Relaxed surfaces of BePt2Li (Fm-3m)

Miller indices refer to the conventional cell with roughly a = 5.7 Å. A slab's termination, or an adsorbate's site, needn't be the most stable one. Unless it was free, the lattice is the bulk crystal's, which may come from another functional.

A (110) slab (7 Be, 7 Li and 14 Pt atoms), relaxed in PBEsol:
28
Lattice="4.0166 0 0 0 5.6804 0 0 0 26.2699" pbc="T T F"
Li 0 2.84 6.393
Pt 2.008 1.386 7.202
Pt 2.008 4.294 7.202
Be 0 0 7.259
Pt 0 1.458 9.111
Be 2.008 2.84 9.118
Pt 0 4.222 9.111
Li 2.008 0 9.171
Be 0 0 11.078
Pt 2.008 1.425 11.141
Li 0 2.84 11.145
Pt 2.008 4.256 11.141
Li 2.008 0 13.135
Pt 0 1.412 13.135
Be 2.008 2.84 13.135
Pt 0 4.268 13.135
Pt 2.008 1.425 15.129
Li 0 2.84 15.125
Pt 2.008 4.256 15.129
Be 0 0 15.192
Li 2.008 0 17.098
Pt 0 1.458 17.158
Be 2.008 2.84 17.152
Pt 0 4.222 17.158
Be 0 0 19.01
Pt 2.008 1.386 19.068
Pt 2.008 4.294 19.068
Li 0 2.84 19.877

A (100) slab (5 Be, 5 Li and 10 Pt atoms), relaxed in PBEsol with the first 8 atoms held:
20
Lattice="4.0166 0 0 0 4.0166 0 0 0 27.0008" pbc="T T F"
Pt 2.008 0 11.37
Pt 0 2.008 11.37
Be 0 0 12.79
Li 2.008 2.008 12.79
Pt 2.008 0 14.21
Pt 0 2.008 14.21
Li 0 0 15.631
Be 2.008 2.008 15.631
Li 2.008 2.008 6.785
Be 0 0 7.462
Pt 2.008 0 8.468
Pt 0 2.008 8.468
Be 2.008 2.008 9.924
Li 0 0 9.964
Pt 2.008 0 17.024
Pt 0 2.008 17.024
Be 0 0 18.53
Li 2.008 2.008 18.478
Pt 2.008 0 19.822
Pt 0 2.008 19.822

A (210) slab (18 Be, 18 Li and 36 Pt atoms), relaxed in PBEsol:
72
Lattice="5.6804 0 0 0 12.7017 0 0 0 25.6515" pbc="T T F"
Li 2.84 3.569 6.968
Pt 1.438 5.709 7.346
Pt 4.242 5.709 7.346
Li 0 10.326 7.3
Be 0 3.926 7.958
Be 2.84 9.935 8.044
Pt 1.396 8.294 8.29
Pt 4.285 8.294 8.29
Li 2.84 12.646 8.309
Pt 1.388 2.036 8.48
Pt 4.292 2.036 8.48
Be 0 0.134 9.08
Li 0 6.388 9.123
Be 2.84 6.448 9.078
Pt 1.391 10.885 9.474
Pt 4.29 10.885 9.474
Pt 1.459 4.473 9.751
Pt 4.222 4.473 9.751
Be 0 8.928 10.152
Li 2.84 8.919 10.193
Be 2.84 2.548 10.344
Li 0 2.559 10.386
Pt 1.457 0.601 10.876
Pt 4.223 0.601 10.876
Pt 1.428 7.007 10.965
Pt 4.252 7.007 10.965
Be 2.84 11.395 11.44
Li 0 11.425 11.48
Be 0 5.087 11.594
Li 2.84 5.115 11.663
Pt 1.411 9.53 12.11
Pt 4.269 9.53 12.11
Pt 1.426 3.182 12.249
Pt 4.254 3.182 12.249
Be 0 1.27 12.826
Li 2.84 1.27 12.826
Li 0 7.621 12.826
Be 2.84 7.621 12.826
Pt 1.426 12.06 13.403
Pt 4.254 12.06 13.403
Pt 1.411 5.712 13.542
Pt 4.269 5.712 13.542
Li 2.84 10.127 13.988
Be 0 10.155 14.058
Li 0 3.817 14.172
Be 2.84 3.847 14.211
Pt 1.428 8.235 14.687
Pt 4.252 8.235 14.687
Pt 1.457 1.939 14.775
Pt 4.223 1.939 14.775
Li 0 12.683 15.265
Be 2.84 12.694 15.308
Be 0 6.314 15.499
Li 2.84 6.323 15.459
Pt 1.459 10.769 15.9
Pt 4.222 10.769 15.9
Pt 1.391 4.357 16.178
Pt 4.29 4.357 16.178
Li 0 8.854 16.529
Be 0 2.406 16.571
Be 2.84 8.794 16.573
Pt 1.388 0.505 17.172
Pt 4.292 0.505 17.172
Li 2.84 2.596 17.342
Pt 1.396 6.948 17.361
Pt 4.285 6.948 17.361
Be 2.84 5.307 17.607
Be 0 11.316 17.693
Pt 1.438 9.533 18.306
Pt 4.242 9.533 18.306
Li 0 4.916 18.351
Li 2.84 11.674 18.684

A (331) slab (16 Be, 16 Li and 32 Pt atoms), relaxed in PBEsol:
64
Lattice="4.0166 0 0 0 17.5081 0 0 0 24.6453" pbc="T T F"
Li 0 2.821 6.845
Pt 2.008 1.246 7.588
Pt 0 10.08 7.592
Li 0 14.478 7.599
Li 2.008 5.833 7.709
Be 0 17.486 7.927
Be 2.008 8.809 7.957
Pt 0 7.392 8.196
Pt 2.008 16.08 8.197
Pt 0 4.621 8.78
Pt 2.008 13.329 8.79
Be 2.008 3.226 9.045
Be 0 11.965 9.096
Pt 0 1.91 9.358
Pt 2.008 10.661 9.385
Li 2.008 0.456 9.793
Li 0 9.233 9.78
Pt 0 16.545 10.049
Pt 2.008 7.791 10.058
Be 0 6.45 10.376
Be 2.008 15.169 10.37
Pt 2.008 5.087 10.652
Pt 0 13.844 10.652
Li 0 3.699 11.03
Li 2.008 12.461 11.032
Pt 2.008 2.323 11.35
Pt 0 11.078 11.365
Be 0 0.899 11.653
Be 2.008 9.65 11.655
Pt 0 8.288 12.011
Pt 2.008 17.039 12.015
Li 2.008 6.91 12.325
Li 0 15.666 12.32
Pt 0 5.537 12.63
Pt 2.008 14.288 12.634
Be 2.008 4.17 12.993
Be 0 12.926 12.99
Pt 0 2.746 13.295
Pt 2.008 11.499 13.28
Li 2.008 1.369 13.615
Li 0 10.115 13.613
Pt 2.008 8.732 13.993
Pt 0 17.489 13.994
Be 0 7.407 14.276
Be 2.008 16.126 14.27
Pt 2.008 6.031 14.596
Pt 0 14.785 14.587
Li 0 4.612 14.852
Li 2.008 13.343 14.865
Pt 2.008 3.158 15.287
Pt 0 11.915 15.26
Be 2.008 10.612 15.549
Be 0 1.842 15.601
Pt 2.008 0.447 15.866
Pt 0 9.247 15.855
Pt 0 6.496 16.448
Pt 2.008 15.185 16.45
Be 2.008 5.091 16.718
Be 0 13.767 16.689
Li 0 16.744 16.937
Li 2.008 8.098 17.046
Pt 0 3.822 17.057
Pt 2.008 12.496 17.053
Li 2.008 2.247 17.8
